Relaxed structures: P42/nmc ZrO2(101) on R-3m GeSb2Te4(0001)

2 cells of ZrO2(101) on 3 of GeSb2Te4(0001), with [1-1-1] along [10-10]; the film is strained by +2.6% and +1.1% in the plane and −1.6% along its normal. The learned potential PET-MAD placed the film on the substrate, for up to three pairs of terminations. DFT then relaxed up to 6 Å on each side of the interface, with the rest of the substrate held and the rest of the film rigid, and the same atoms of each slab alone.

The strained slab of P42/nmc ZrO2(101) alone (56 O and 28 Zr atoms), relaxed in r2SCAN+rVV10:
84
Lattice="0 7.3783 0 -6.3898 -3.6891 0 0 0 33.6" pbc="T T F"
O -4.146 2.949 7.199
O -0.951 4.793 7.198
O -4.229 -1.258 7.509
O -1.035 0.587 7.509
Zr -5.318 -3.011 8.044
Zr -2.123 -1.166 8.044
Zr -5.515 0.638 8.188
Zr -2.32 2.482 8.188
O -3.442 0.909 8.72
O -0.247 2.754 8.72
O -6.109 2.444 9.004
O -2.914 4.288 9.004
O -5.308 -2.735 10.084
O -2.113 -0.891 10.084
O -5.281 0.432 10.403
O -2.086 2.277 10.403
Zr -3.267 0.594 10.939
Zr -0.072 2.438 10.94
Zr -3.221 4.324 11.024
Zr -0.026 6.168 11.024
O -4.379 2.681 11.556
O -1.184 4.526 11.556
O -4.037 -1.356 11.857
O -0.842 0.489 11.857
O -3.253 0.811 13.001
O -0.058 2.655 13.001
O -6.211 2.237 13.323
O -3.017 4.082 13.323
Zr -4.195 -1.248 13.916
Zr -1 0.597 13.916
Zr -4.192 2.43 13.855
Zr -0.997 4.275 13.855
O -5.377 -2.889 14.461
O -2.183 -1.044 14.461
O -5.136 0.373 14.77
O -1.941 2.218 14.77
O -4.286 2.6 15.913
O -1.091 4.445 15.913
O -4.05 -1.507 16.235
O -0.855 0.337 16.235
Zr -5.228 0.542 16.828
Zr -2.033 2.386 16.828
Zr -5.225 4.22 16.766
Zr -2.03 6.065 16.766
O -3.216 0.745 17.373
O -0.021 2.59 17.373
O -6.169 2.163 17.682
O -2.974 4.007 17.682
O -5.319 -2.988 18.825
O -2.124 -1.144 18.825
O -5.083 0.283 19.147
O -1.888 2.127 19.147
Zr -6.258 -1.369 19.678
Zr -3.063 0.476 19.678
Zr -6.261 2.331 19.74
Zr -3.066 4.176 19.74
O -4.249 2.535 20.285
O -1.054 4.38 20.285
O -4.007 -1.581 20.593
O -0.812 0.263 20.593
O -3.248 0.584 21.729
O -0.053 2.429 21.729
O -6.065 2.085 22.047
O -2.87 3.93 22.047
Zr -4.023 2.295 22.574
Zr -0.828 4.139 22.574
Zr -3.974 -1.363 22.657
Zr -0.779 0.482 22.657
O -5.166 4.341 23.188
O -1.971 6.185 23.188
O -5.159 0.091 23.525
O -1.964 1.936 23.525
O -4.363 2.313 24.591
O -1.168 4.158 24.591
O -3.799 -1.694 24.881
O -0.604 0.15 24.881
Zr -4.921 4.121 25.415
Zr -1.726 5.966 25.415
Zr -5.135 0.381 25.561
Zr -1.94 2.225 25.561
O -6.218 -1.364 26.098
O -3.023 0.481 26.098
O -6.315 1.796 26.416
O -3.12 3.641 26.416
